Relaxed point defects in Mg10Sb2Te7 (C2)

Each is one defect in a periodic cell, named by the atoms that it adds and removes. Nearby atoms may have rearranged, and its site needn't be the most stable one. Unless it was free, the lattice is the bulk crystal's, which may come from another functional.

One interstitial Sb atom (Mg40Sb9Te28, charge +1), loosely relaxed in r2SCAN+rVV10:
77
Lattice="-4.3564 9.7671 -8.721 -4.3564 -9.7671 -8.721 -14.5008 0 -0.0092" pbc="T T T"
Sb -18.939 0.085 -16.076
Te -12.054 2.336 -15.293
Mg -16.874 -1.652 -15.23
Mg -9.518 1.173 -14.965
Te -14.682 -0.147 -14.467
Mg -12.435 -1.68 -13.762
Mg -19.324 1.464 -13.743
Te -17.491 -3.264 -13.056
Te -17.42 3.315 -13.093
Te -10.15 -0.328 -12.791
Mg -15.218 -4.785 -12.443
Mg -15.175 1.725 -12.431
Mg -8.031 5.016 -12.319
Mg -7.884 -1.8 -12.234
Te -13.006 -3.33 -11.57
Te -5.863 0.054 -11.636
Sb -13 3.36 -11.617
Te -20.263 6.456 -11.639
Mg -18.006 -1.355 -11.085
Mg -10.828 1.734 -11.053
Mg -10.771 -4.921 -10.911
Mg -18.085 4.877 -10.89
Te -15.984 -6.46 -10.172
Sb -15.855 0.099 -10.215
Te -15.969 6.541 -10.205
Mg -5.95 -4.558 -10.103
Te -8.527 -3.439 -10.067
Te -8.653 3.302 -10.098
Mg -13.759 1.724 -9.563
Mg -13.71 -8.101 -9.501
Mg -13.905 -1.727 -9.488
Mg -13.724 5.027 -9.502
Mg -6.703 8.042 -9.537
Mg -6.389 1.62 -9.38
Mg -6.701 -7.752 -9.349
Te -18.625 -2.872 -8.823
Te -11.609 -6.461 -8.735
Te -11.575 0.032 -8.678
Te -18.818 3.33 -8.709
Te -11.628 6.637 -8.671
Mg -9.846 -8.506 -8.114
Mg -16.642 -4.651 -8.049
Mg -16.765 1.564 -8.023
Mg -16.609 8.051 -7.983
Mg -16.724 -8.053 -7.928
Mg -9.182 -1.768 -7.927
Mg -9.367 1.668 -7.85
Mg -9.501 5.034 -7.872
Sb -5.797 -5.425 -7.358
Te -14.525 3.269 -7.312
Te -14.408 -3.259 -7.216
Sb -7.233 0.06 -7.232
Te -7.241 6.576 -7.244
Mg -12.253 -4.899 -6.529
Mg -5.118 -1.575 -6.472
Mg -5.117 4.905 -6.545
Mg -12.367 1.705 -6.324
Sb -3.398 -6.325 -5.988
Te -17.383 -0.048 -5.862
Te -10.035 -3.36 -5.818
Sb -10.163 3.288 -5.776
Te -2.927 6.506 -5.818
Mg -7.751 -4.838 -5.051
Mg -15.257 -1.645 -5.082
Mg -15.277 4.892 -5.096
Mg -7.959 1.666 -5.002
Te -12.988 -0.166 -4.378
Te -5.804 3.316 -4.393
Te -5.774 -3.065 -4.179
Mg -3.699 1.617 -3.794
Mg -10.746 -1.696 -3.668
Sb -15.937 3.109 -3.112
Te -8.7 0.017 -2.887
Mg -13.731 1.646 -2.438
Mg -6.487 -1.447 -2.04
Sb -4.252 0.108 -1.531
Te -0.035 0.038 -0.037

One interstitial Sb atom (Mg40Sb9Te28, charge +3), relaxed in r2SCAN+rVV10:
77
Lattice="-4.3564 9.7671 -8.721 -4.3564 -9.7671 -8.721 -14.5008 0 -0.0092" pbc="T T T"
Sb -18.897 -0.002 -15.948
Mg -16.735 -1.577 -15.195
Mg -9.498 1.695 -15.047
Te -14.511 -0.031 -14.592
Sb -7.289 3.26 -14.507
Mg -12.389 -1.631 -13.808
Mg -19.587 1.634 -13.713
Te -17.413 -3.253 -13.085
Te -10.162 -0.117 -13.084
Te -17.411 3.249 -13.092
Mg -15.229 1.64 -12.468
Mg -15.248 -4.829 -12.375
Mg -7.933 -1.632 -12.362
Mg -7.923 4.919 -12.425
Te -13.01 -3.335 -11.671
Sb -13.032 3.267 -11.658
Sb -20.123 -6.42 -11.586
Te -5.812 -0.031 -11.576
Te -20.275 6.455 -11.64
Mg -10.821 1.699 -11.123
Mg -18.083 -1.572 -10.978
Mg -18.07 4.856 -10.965
Mg -10.857 -4.884 -10.839
Te -8.73 -3.219 -10.19
Sb -15.922 0.007 -10.227
Te -15.986 6.538 -10.207
Te -15.847 -6.554 -10.135
Te -8.649 3.267 -10.136
Mg -13.929 -1.79 -9.551
Mg -13.828 1.648 -9.587
Mg -13.804 4.942 -9.556
Mg -6.517 -8.052 -9.543
Mg -6.534 -4.764 -9.507
Mg -6.631 8.005 -9.537
Mg -6.379 1.613 -9.442
Mg -13.633 -8.194 -9.332
Te -18.769 -3.31 -8.889
Te -18.852 3.336 -8.757
Te -4.381 -9.747 -8.71
Te -11.614 -6.431 -8.696
Te -11.58 0.019 -8.735
Te -11.699 6.463 -8.571
Mg -16.826 1.579 -8.122
Mg -9.586 -8.155 -8.005
Mg -16.632 -8.123 -7.867
Mg -16.665 -4.827 -7.9
Mg -9.332 -1.765 -7.912
Mg -9.446 1.714 -7.904
Mg -9.436 5.004 -7.942
Mg -16.535 7.976 -7.915
Te -7.316 -6.506 -7.308
Te -14.487 -3.224 -7.252
Te -14.611 3.212 -7.317
Te -7.239 6.549 -7.258
Sb -7.263 0.052 -7.19
Mg -5.104 -1.781 -6.859
Mg -5.109 4.887 -6.611
Mg -12.4 -4.905 -6.497
Mg -12.454 1.631 -6.389
Te -3.007 -0.06 -5.862
Sb -10.342 3.341 -5.87
Te -10.19 -3.312 -5.817
Te -2.956 6.437 -5.781
Mg -15.265 -1.697 -5.069
Mg -15.218 4.942 -5.083
Mg -8.037 -4.846 -5.024
Mg -8.266 1.847 -4.981
Te -5.802 -3.155 -4.368
Te -13.057 -0.134 -4.363
Sb -5.805 0.055 -4.366
Te -5.801 3.21 -4.365
Mg -10.846 -1.7 -3.667
Mg -3.336 1.846 -3.746
Te -8.607 -0.06 -2.866
Mg -13.651 1.64 -2.344
Mg -6.502 -1.782 -1.875
Sb -4.343 0.056 -1.537

One interstitial Sb atom (Mg40Sb9Te28, charge -1), loosely relaxed in r2SCAN+rVV10:
77
Lattice="-4.3564 9.7671 -8.721 -4.3564 -9.7671 -8.721 -14.5008 0 -0.0092" pbc="T T T"
Sb -18.888 0.01 -15.933
Mg -9.478 1.805 -15.261
Mg -16.716 -1.598 -15.218
Te -7.364 -3.25 -14.481
Te -14.531 -0.025 -14.476
Sb -7.296 3.244 -14.452
Mg -12.398 -1.644 -13.693
Mg -19.603 1.59 -13.684
Te -10.09 -0.05 -13.396
Te -17.444 -3.231 -13.049
Te -17.436 3.194 -12.981
Mg -15.238 -4.84 -12.448
Mg -7.942 4.993 -12.388
Mg -8.012 -1.621 -12.274
Mg -15.233 1.608 -12.31
Te -20.265 6.514 -11.575
Te -13.092 -3.332 -11.534
Te -5.825 -0.048 -11.546
Mg -10.639 2.08 -11.545
Sb -13.104 3.29 -11.539
Mg -10.902 -4.964 -10.901
Mg -18.045 -1.554 -10.863
Mg -18.133 4.832 -10.859
Te -8.743 -3.36 -10.176
Te -16.029 6.541 -10.18
Te -15.934 -6.491 -10.115
Te -11.013 -0.236 -10.102
Sb -15.854 -0.006 -10.111
Te -8.612 3.39 -10.12
Mg -6.653 -8.1 -9.592
Mg -6.475 -4.798 -9.578
Mg -13.471 1.375 -9.463
Mg -13.771 5.025 -9.482
Mg -13.691 -8.247 -9.423
Mg -6.501 1.568 -9.378
Mg -6.718 8.022 -9.441
Mg -13.921 -1.832 -9.256
Te -18.858 -9.694 -8.775
Te -11.649 -6.504 -8.681
Te -4.398 -3.181 -8.722
Te -4.393 3.274 -8.669
Te -11.629 6.628 -8.713
Mg -9.587 -8.251 -7.989
Mg -9.754 1.431 -7.954
Mg -16.763 1.569 -8.02
Mg -16.856 -4.825 -7.881
Mg -9.469 -1.8 -7.922
Mg -9.486 5.034 -7.932
Mg -16.562 8.017 -7.902
Mg -16.605 -8.096 -7.848
Sb -12.097 -0.375 -7.485
Te -7.354 -6.475 -7.34
Sb -7.419 -0.006 -7.282
Te -14.656 3.39 -7.295
Te -7.252 6.539 -7.172
Te -14.612 -3.45 -7.101
Mg -5.233 -1.57 -6.584
Mg -5.138 4.84 -6.488
Mg -12.391 -5.006 -6.435
Mg -12.528 2.034 -6.105
Te -2.979 -0.055 -5.847
Sb -10.131 3.332 -5.842
Te -10.176 -3.44 -5.74
Mg -15.33 -1.647 -5.081
Mg -8.026 1.613 -5.09
Mg -15.301 4.984 -5.034
Mg -7.978 -4.903 -4.939
Te -5.81 -3.24 -4.376
Te -5.857 3.225 -4.351
Te -13.13 -0.076 -4.254
Mg -10.872 -1.677 -3.663
Mg -3.688 1.597 -3.723
Sb -1.487 3.246 -2.969
Te -8.748 -0.027 -2.928
Mg -13.768 1.76 -2.312
Mg -6.548 -1.599 -2.213
Sb -4.382 0.005 -1.464

One interstitial Sb atom (Mg40Sb9Te28, charge -3), relaxed in r2SCAN+rVV10:
77
Lattice="-4.3564 9.7671 -8.721 -4.3564 -9.7671 -8.721 -14.5008 0 -0.0092" pbc="T T T"
Te -8.733 -0.032 -17.387
Sb -18.703 -0.102 -15.952
Mg -16.757 -2.147 -15.387
Mg -9.461 1.595 -15.063
Te -14.668 -0.265 -14.527
Sb -21.699 3.099 -14.523
Mg -12.419 -1.729 -13.83
Mg -19.482 1.482 -13.755
Te -10.193 -0.193 -13.057
Te -17.43 3.258 -13.123
Te -17.452 -3.296 -12.774
Mg -7.872 4.899 -12.501
Mg -7.948 -1.745 -12.357
Mg -15.39 1.452 -12.423
Mg -15.265 -4.877 -12.339
Te -13.042 -3.316 -11.579
Te -5.839 -0.097 -11.6
Sb -13.215 3.026 -11.555
Sb -5.774 -6.489 -11.478
Mg -10.957 1.561 -11.04
Mg -18.207 4.923 -11.03
Mg -10.862 -4.921 -10.873
Mg -18.162 -1.647 -10.741
Te -15.996 6.505 -10.391
Sb -16.079 0.025 -10.153
Te -8.748 3.207 -10.238
Te -8.733 -3.279 -10.134
Te -15.828 -6.588 -10.039
Mg -13.444 5.336 -10.022
Mg -6.644 7.978 -9.579
Mg -6.507 -8.147 -9.471
Mg -13.995 -1.656 -9.518
Mg -6.505 1.569 -9.495
Mg -13.553 -8.319 -9.396
Mg -6.563 -4.883 -9.376
Te -11.197 6.858 -9.233
Mg -14.367 2.075 -9.105
Te -4.444 3.318 -8.814
Te -11.583 -6.468 -8.655
Te -11.642 -0.006 -8.697
Te -4.395 -3.345 -8.635
Mg -9.491 5.044 -8.086
Mg -9.403 -1.675 -7.968
Mg -16.566 -8.406 -7.871
Mg -9.61 -8.353 -7.913
Mg -17.263 1.223 -7.91
Mg -9.487 1.675 -7.917
Mg -16.677 -4.857 -7.839
Mg -15.616 7.221 -7.722
Sb -7.348 0.074 -7.289
Te -13.734 5.169 -7.342
Te -7.208 6.485 -7.29
Te -7.37 -6.642 -7.171
Te -14.539 -3.112 -7.205
Mg -5.497 -1.873 -6.595
Mg -5.072 4.848 -6.561
Mg -12.433 -4.832 -6.523
Sb -15.071 1.959 -6.445
Mg -12.378 1.699 -6.251
Sb -10.17 3.404 -5.884
Te -10.157 -3.326 -5.836
Te -2.906 6.361 -5.737
Te -3.516 -0.288 -5.635
Mg -15.229 -0.838 -5.525
Mg -7.966 1.786 -5.11
Mg -15.198 4.587 -5.105
Mg -8.181 -5.081 -4.923
Te -5.915 -3.56 -4.46
Te -5.769 3.318 -4.342
Te -12.805 -0.129 -4.163
Mg -10.639 -1.646 -3.639
Mg -3.582 1.683 -3.645
Te -15.929 -3.158 -3.115
Te -8.531 0.052 -3.003
Mg -6.165 -1.419 -2.684
Mg -13.712 1.671 -2.287
Sb -4.274 0.079 -1.404

One interstitial Sb atom (Mg40Sb9Te28, charge +2, atomic moments summing to 0.5 μB), relaxed in r2SCAN+rVV10:
77
Lattice="-4.3564 9.7671 -8.721 -4.3564 -9.7671 -8.721 -14.5008 0 -0.0092" pbc="T T T"
Sb -18.828 0.015 -16.001
Mg -16.709 -1.606 -15.239
Mg -9.486 1.664 -15.092
Te -14.539 -0.002 -14.582
Sb -21.761 3.202 -14.56
Te -21.755 -3.237 -14.535
Mg -12.403 -1.599 -13.821
Mg -19.549 1.61 -13.757
Te -17.413 -3.244 -13.089
Te -10.161 -0.107 -13.083
Te -17.411 3.259 -13.088
Mg -15.241 -4.814 -12.379
Mg -15.271 1.611 -12.422
Mg -7.906 4.756 -12.398
Mg -7.919 -1.601 -12.347
Te -20.304 6.416 -11.659
Sb -20.181 -6.438 -11.632
Te -13.067 -3.239 -11.645
Te -20.285 -0.002 -11.595
Sb -13.065 3.208 -11.615
Mg -10.836 1.669 -11.079
Mg -18.075 4.862 -10.953
Mg -18.11 -1.604 -10.941
Mg -10.863 -4.719 -10.829
Te -15.858 -6.546 -10.154
Sb -15.991 0.02 -10.174
Te -15.965 6.531 -10.228
Te -8.678 -3.156 -10.141
Te -8.651 3.206 -10.083
Mg -6.55 -8.114 -9.622
Mg -6.675 8.016 -9.598
Mg -6.504 -4.78 -9.522
Mg -13.982 -1.758 -9.498
Mg -13.86 1.611 -9.547
Mg -13.789 4.93 -9.544
Mg -13.594 -8.177 -9.397
Mg -6.345 1.592 -9.403
Te -18.794 -3.285 -8.812
Te -11.606 -6.379 -8.735
Te -11.589 0.001 -8.69
Te -4.363 3.387 -8.711
Te -11.671 6.481 -8.644
Mg -16.868 1.596 -8.061
Mg -9.624 -8.175 -8.047
Mg -16.481 8.01 -7.961
Mg -16.601 -8.156 -7.908
Mg -16.68 -4.839 -7.911
Mg -9.46 4.985 -7.925
Mg -9.285 -1.75 -7.849
Mg -9.412 1.654 -7.83
Te -7.316 -6.569 -7.367
Te -14.601 3.218 -7.3
Te -7.289 6.612 -7.303
Te -14.506 -3.235 -7.227
Sb -7.203 0.044 -7.171
Mg -5.123 -1.905 -6.627
Mg -5.102 5.048 -6.619
Mg -12.394 -4.902 -6.503
Mg -12.428 1.656 -6.359
Te -10.164 -3.349 -5.798
Te -3.021 -0.038 -5.81
Sb -10.28 3.322 -5.822
Mg -8.064 -5.015 -5.057
Mg -15.297 -1.682 -5.056
Mg -15.224 4.954 -5.083
Mg -8.047 1.964 -4.976
Te -5.808 -3.525 -4.37
Te -13.055 -0.145 -4.366
Sb -5.795 0.043 -4.36
Te -5.803 3.577 -4.362
Mg -3.554 1.972 -3.753
Mg -10.811 -1.683 -3.676
Te -8.587 -0.039 -2.917
Mg -13.675 1.662 -2.376
Mg -6.486 -1.912 -2.108
Sb -4.404 0.043 -1.554
Te -14.517 0.002 -0.045

One interstitial Sb atom (Mg40Sb9Te28, charge -2, atomic moments summing to 0.4 μB), relaxed in r2SCAN+rVV10:
77
Lattice="-4.3564 9.7671 -8.721 -4.3564 -9.7671 -8.721 -14.5008 0 -0.0092" pbc="T T T"
Sb -18.709 -0.075 -15.936
Mg -16.716 -2.013 -15.309
Mg -9.508 1.592 -15.08
Te -7.291 -3.304 -14.473
Te -14.598 -0.205 -14.548
Sb -21.735 3.072 -14.53
Mg -12.411 -1.741 -13.815
Mg -19.502 1.492 -13.738
Te -17.408 3.223 -13.125
Te -10.213 -0.169 -13.049
Te -17.386 -3.195 -12.728
Mg -7.973 4.804 -12.488
Mg -15.307 1.498 -12.443
Mg -15.273 -4.905 -12.326
Mg -7.956 -1.677 -12.337
Te -5.834 6.41 -11.677
Te -13.035 -3.36 -11.594
Te -5.822 -0.078 -11.568
Sb -13.163 3.127 -11.585
Sb -5.761 -6.436 -11.509
Mg -10.96 1.588 -11.038
Mg -18.117 4.826 -10.984
Mg -10.835 -4.95 -10.919
Mg -18.147 -1.592 -10.667
Te -16.013 6.54 -10.379
Te -8.744 -3.266 -10.16
Sb -15.974 0.008 -10.193
Te -8.761 3.199 -10.182
Te -15.889 -6.66 -10.083
Mg -13.448 5.4 -10.02
Mg -6.534 -8.095 -9.504
Mg -13.958 -1.727 -9.513
Mg -6.51 1.56 -9.453
Mg -6.696 7.976 -9.527
Mg -13.596 -8.327 -9.412
Mg -6.56 -4.837 -9.39
Mg -14.224 1.993 -9.213
Te -11.2 6.905 -9.141
Te -4.442 3.293 -8.786
Te -11.579 -6.521 -8.729
Te -11.667 0.004 -8.689
Te -4.435 9.73 -8.699
Te -4.387 -3.319 -8.605
Mg -9.588 -8.363 -7.996
Mg -9.375 -1.7 -7.962
Mg -17.118 1.307 -8.019
Mg -9.532 5.019 -8.024
Mg -16.613 -8.449 -7.864
Mg -16.731 -4.945 -7.892
Mg -9.476 1.641 -7.878
Mg -15.616 7.269 -7.721
Te -14.532 -3.291 -7.268
Te -13.68 5.238 -7.32
Te -7.227 6.45 -7.262
Te -7.383 -6.612 -7.206
Sb -7.321 0.045 -7.248
Mg -12.39 -4.942 -6.567
Sb -15.062 2.474 -6.609
Mg -5.051 4.851 -6.551
Mg -5.316 -1.755 -6.54
Mg -12.464 1.66 -6.28
Te -10.201 -3.332 -5.856
Sb -10.237 3.339 -5.851
Te -3.171 -0.234 -5.726
Mg -15.331 -1.639 -5.132
Mg -7.995 1.763 -5.085
Mg -8.135 -4.995 -4.975
Mg -15.185 4.907 -4.963
Te -5.883 -3.458 -4.443
Te -5.754 3.268 -4.381
Te -13.069 -0.196 -4.289
Mg -10.808 -1.632 -3.714
Mg -3.51 1.706 -3.716
Te -8.67 0.018 -3.017
Mg -6.284 -1.383 -2.618
Mg -13.777 1.63 -2.322
Sb -4.254 0.083 -1.514

One interstitial Mg atom (Mg41Sb8Te28, charge +1, atomic moments summing to 0.2 μB), relaxed in r2SCAN+rVV10:
77
Lattice="-4.3564 9.7671 -8.721 -4.3564 -9.7671 -8.721 -14.5008 0 -0.0092" pbc="T T T"
Sb -18.854 0.013 -15.967
Mg -16.72 -1.629 -15.292
Mg -9.492 1.695 -15.061
Te -14.557 -0.042 -14.527
Sb -7.265 3.244 -14.523
Mg -12.386 -1.639 -13.824
Mg -19.572 1.604 -13.753
Te -17.404 -3.281 -13.128
Te -10.169 -0.11 -13.082
Te -17.436 3.258 -13.077
Mg -15.205 1.73 -12.487
Mg -15.228 -4.852 -12.411
Mg -7.951 -1.658 -12.381
Mg -7.971 4.892 -12.424
Te -13.026 -3.32 -11.668
Sb -13.021 3.279 -11.663
Sb -5.808 -6.506 -11.625
Te -20.302 -0.056 -11.633
Te -20.294 6.436 -11.611
Mg -10.809 1.715 -11.109
Mg -18.111 -1.643 -11.024
Mg -10.853 -4.919 -10.921
Mg -18.086 4.861 -10.92
Te -8.766 -3.224 -10.213
Sb -15.962 0.074 -10.215
Te -15.982 6.522 -10.21
Te -15.899 -6.528 -10.145
Te -8.65 3.267 -10.133
Mg -13.838 -1.741 -9.586
Mg -13.813 1.71 -9.561
Mg -13.736 5.002 -9.564
Mg -6.602 -8.143 -9.547
Mg -6.63 -4.841 -9.516
Mg -6.407 1.554 -9.451
Mg -6.706 8.013 -9.505
Mg -13.644 -8.234 -9.425
Te -4.363 -9.749 -8.711
Te -11.618 -6.452 -8.719
Te -4.398 -3.224 -8.715
Te -11.624 0.045 -8.722
Te -4.389 3.332 -8.727
Te -11.602 6.56 -8.733
Mg -16.648 -1.601 -8.117
Mg -9.586 -8.247 -8.026
Mg -16.717 -4.88 -7.954
Mg -16.782 1.728 -8.032
Mg -16.618 -8.153 -7.889
Mg -9.233 -1.737 -7.935
Mg -9.367 1.676 -7.884
Mg -9.478 4.987 -7.903
Mg -16.501 8.001 -7.935
Te -7.341 -6.552 -7.299
Sb -7.248 0.061 -7.251
Te -14.526 3.286 -7.3
Te -14.48 -3.231 -7.218
Te -7.246 6.528 -7.246
Mg -12.279 -4.952 -6.48
Mg -5.256 -1.652 -6.491
Mg -5.125 4.881 -6.529
Mg -12.357 1.718 -6.342
Te -17.403 -0.089 -5.877
Te -10.157 -3.279 -5.824
Sb -10.146 3.267 -5.788
Te -2.929 6.458 -5.818
Mg -7.977 -4.85 -5.057
Mg -7.964 1.633 -5.007
Mg -15.254 4.921 -5.012
Mg -15.192 -1.657 -4.944
Te -5.809 3.28 -4.377
Te -5.802 -3.281 -4.341
Te -13.018 -0.08 -4.347
Mg -3.674 1.691 -3.659
Mg -10.808 -1.654 -3.632
Te -8.675 -0.038 -2.9
Mg -13.737 1.697 -2.35
Mg -6.501 -1.625 -2.18
Sb -4.357 0.016 -1.508

Te in place of one Mg atom (Mg39Sb8Te29, charge +2), relaxed in r2SCAN+rVV10:
76
Lattice="-4.3564 9.7671 -8.721 -4.3564 -9.7671 -8.721 -14.5008 0 -0.0092" pbc="T T T"
Sb -18.815 -0.066 -16.062
Mg -16.686 -1.665 -15.175
Mg -9.51 1.745 -15.221
Te -14.523 -0.038 -14.529
Mg -19.329 1.557 -13.876
Mg -12.337 -1.585 -13.785
Te -10.082 0.01 -13.149
Te -17.378 3.286 -13.059
Te -17.419 -3.272 -12.986
Mg -15.168 -4.829 -12.468
Mg -7.929 -1.626 -12.409
Mg -15.241 1.598 -12.409
Mg -7.999 4.96 -12.347
Te -20.316 0.06 -11.744
Sb -20.27 -6.457 -11.597
Te -13.011 -3.272 -11.617
Sb -13.083 3.268 -11.641
Te -5.809 6.438 -11.55
Mg -10.849 1.739 -11.121
Mg -10.852 -4.919 -10.941
Mg -18.139 -1.513 -10.927
Mg -18.095 4.847 -10.883
Te -15.79 -6.836 -10.434
Te -8.732 -3.234 -10.264
Sb -15.973 0.018 -10.159
Te -15.977 6.506 -10.22
Te -8.654 3.271 -10.14
Mg -6.622 -8.12 -9.57
Mg -13.866 1.676 -9.553
Mg -13.511 -8.371 -9.524
Mg -6.528 -4.763 -9.515
Mg -13.925 -1.713 -9.539
Mg -6.376 1.599 -9.491
Mg -13.731 4.988 -9.525
Mg -6.771 8.007 -9.455
Te -11.625 -6.479 -8.759
Te -11.613 0.034 -8.758
Te -18.851 -9.739 -8.742
Te -4.352 3.31 -8.7
Te -11.606 6.526 -8.632
Te -4.582 -2.902 -8.533
Mg -16.526 -8.212 -8.051
Te -16.738 -4.665 -8.091
Mg -9.584 -8.244 -8.02
Mg -9.297 -1.77 -8
Mg -16.809 1.572 -7.994
Mg -9.368 1.638 -7.909
Mg -16.532 7.951 -7.944
Mg -9.462 4.964 -7.846
Sb -7.237 -0.021 -7.385
Te -7.335 -6.476 -7.325
Te -14.549 3.262 -7.293
Te -7.24 6.525 -7.187
Te -14.457 -3.129 -7.092
Mg -12.316 -5.006 -6.535
Mg -5.113 4.86 -6.52
Mg -12.372 1.701 -6.373
Mg -5.209 -1.436 -6.178
Sb -17.318 -6.425 -5.906
Te -10.232 -3.284 -5.879
Te -2.936 0.047 -5.75
Sb -10.112 3.176 -5.766
Te -2.925 6.45 -5.807
Mg -7.893 1.552 -5.072
Mg -8.088 -4.866 -5.036
Mg -15.235 4.913 -5.026
Mg -15.4 -1.565 -4.892
Te -13.054 -0.174 -4.447
Te -5.83 3.272 -4.379
Te -5.867 -3.339 -4.29
Mg -3.653 1.737 -3.662
Mg -10.827 -1.68 -3.65
Te -8.604 -0.16 -3.001
Mg -13.799 1.593 -2.464
Mg -6.476 -1.696 -2.086
Sb -4.371 0.037 -1.501

Sb in place of one Mg atom (Mg39Sb9Te28, charge +3), relaxed in r2SCAN+rVV10:
76
Lattice="-4.3564 9.7671 -8.721 -4.3564 -9.7671 -8.721 -14.5008 0 -0.0092" pbc="T T T"
Sb -18.809 -0.078 -16.036
Mg -9.503 1.778 -15.179
Mg -16.704 -1.676 -15.08
Te -14.538 -0.02 -14.548
Mg -12.368 -1.611 -13.897
Mg -19.361 1.635 -13.898
Te -10.138 -0.034 -13.203
Te -17.361 3.3 -13.095
Te -17.429 -3.324 -12.912
Mg -15.166 -4.92 -12.594
Mg -7.974 -1.633 -12.455
Mg -15.234 1.624 -12.429
Mg -7.929 4.952 -12.399
Te -13.051 -3.344 -11.776
Te -20.367 0.075 -11.84
Sb -13.085 3.276 -11.59
Te -20.246 6.444 -11.631
Sb -5.708 -6.288 -11.404
Mg -10.885 1.689 -11.193
Mg -10.911 -4.973 -11.054
Mg -18.239 -1.462 -10.908
Mg -18.055 4.848 -10.914
Te -8.884 -3.225 -10.343
Sb -15.995 0.005 -10.205
Te -8.637 3.2 -10.209
Te -15.938 6.478 -10.192
Te -15.829 -6.541 -10.145
Mg -14.006 -1.817 -9.689
Mg -6.31 1.618 -9.589
Mg -6.72 8.036 -9.552
Mg -6.617 -8.066 -9.492
Mg -13.884 1.643 -9.548
Mg -13.498 -8.316 -9.418
Mg -6.696 -4.621 -9.394
Mg -13.704 4.967 -9.445
Te -11.575 -6.451 -8.794
Te -11.637 -0.063 -8.807
Te -18.853 -9.727 -8.732
Te -18.811 3.291 -8.744
Te -5.179 -2.351 -8.473
Te -11.58 6.473 -8.499
Sb -16.926 -4.675 -8.154
Mg -9.38 1.513 -8.109
Mg -16.555 -8.261 -7.951
Mg -9.571 -8.235 -8.03
Mg -9.418 -1.88 -8.022
Mg -16.777 1.551 -8.01
Mg -9.374 4.895 -7.932
Mg -16.525 7.942 -7.946
Sb -7.095 -0.248 -7.512
Te -7.361 -6.443 -7.257
Te -14.55 -3.297 -7.307
Te -7.215 6.524 -7.296
Te -14.492 3.204 -7.24
Mg -12.338 -4.997 -6.58
Mg -5.094 4.883 -6.601
Mg -12.32 1.582 -6.405
Sb -17.321 -6.419 -5.93
Sb -9.982 3.015 -5.893
Te -10.253 -3.287 -5.827
Mg -5.058 -1.346 -5.786
Te -2.914 6.429 -5.818
Te -17.267 0.109 -5.693
Mg -8.088 -4.844 -4.974
Mg -15.245 -1.641 -5.018
Mg -15.247 4.885 -5.008
Mg -7.79 1.499 -4.946
Te -5.732 3.235 -4.467
Te -13.015 -0.103 -4.329
Te -5.868 -3.343 -4.121
Mg -10.819 -1.677 -3.597
Mg -3.503 1.834 -3.617
Te -8.601 -0.147 -2.902
Mg -13.789 1.693 -2.356
Mg -6.467 -1.685 -1.906
Sb -4.332 0.081 -1.539

Mg in place of one Te atom (Mg41Sb8Te27, charge +4), loosely relaxed in r2SCAN+rVV10:
76
Lattice="-4.3564 9.7671 -8.721 -4.3564 -9.7671 -8.721 -14.5008 0 -0.0092" pbc="T T T"
Sb -18.821 -0.054 -15.683
Mg -16.717 -1.92 -15.358
Mg -9.563 1.499 -15.152
Te -14.675 -0.155 -14.541
Mg -12.426 -1.684 -13.816
Mg -19.772 1.77 -13.631
Te -10.133 -0.223 -13.086
Te -17.46 3.227 -13.092
Te -17.384 -3.3 -13.001
Mg -17.637 -0.561 -12.552
Mg -15.226 1.687 -12.472
Mg -8.021 4.922 -12.483
Mg -15.209 -4.938 -12.378
Mg -7.885 -1.715 -12.351
Te -13.062 -3.346 -11.657
Sb -13.027 3.159 -11.704
Te -20.293 6.359 -11.708
Sb -20.108 -6.521 -11.542
Te -5.73 -0.065 -11.424
Mg -10.862 1.545 -11.113
Mg -10.918 -4.969 -10.922
Mg -18.058 4.863 -10.938
Te -8.81 -3.236 -10.195
Te -8.833 3.313 -10.183
Te -15.962 6.525 -10.185
Te -15.789 -6.743 -10.107
Sb -16.135 0.028 -10.124
Mg -13.776 4.91 -9.662
Mg -6.553 -8.321 -9.611
Mg -6.991 -5.144 -9.612
Mg -14.04 -1.806 -9.595
Mg -13.822 1.616 -9.567
Mg -6.792 7.882 -9.639
Mg -6.611 1.855 -9.54
Mg -13.547 -8.423 -9.309
Te -11.611 -6.527 -8.727
Te -11.605 -0.065 -8.729
Mg -4.355 -0.055 -8.716
Te -18.856 3.263 -8.737
Te -11.608 6.337 -8.742
Te -4.358 9.601 -8.721
Mg -9.676 -8.423 -8.142
Mg -9.158 -1.802 -7.862
Mg -9.38 1.613 -7.901
Mg -16.597 1.859 -7.922
Mg -16.661 -8.33 -7.836
Mg -16.233 -5.147 -7.821
Mg -9.444 4.912 -7.815
Mg -16.421 7.876 -7.82
Te -7.433 -6.754 -7.335
Te -14.412 -3.231 -7.256
Sb -7.064 0.027 -7.329
Te -14.373 3.311 -7.285
Te -7.258 6.52 -7.277
Mg -12.295 -4.957 -6.539
Mg -5.163 4.854 -6.53
Mg -12.349 1.537 -6.351
Te -17.482 -0.045 -6.026
Sb -3.098 -6.548 -5.889
Te -10.148 -3.337 -5.803
Sb -10.19 3.16 -5.771
Te -2.93 6.354 -5.753
Mg -7.986 -4.911 -5.072
Mg -15.332 -1.703 -5.105
Mg -7.997 1.691 -4.995
Mg -15.203 4.909 -4.986
Mg -5.574 -0.486 -4.857
Te -5.81 -3.259 -4.5
Te -13.084 -0.213 -4.364
Te -5.747 3.212 -4.369
Mg -3.414 1.786 -3.818
Mg -10.789 -1.679 -3.646
Te -8.544 -0.144 -2.918
Mg -13.652 1.507 -2.297
Mg -6.492 -1.92 -2.124
Sb -4.393 -0.042 -1.767
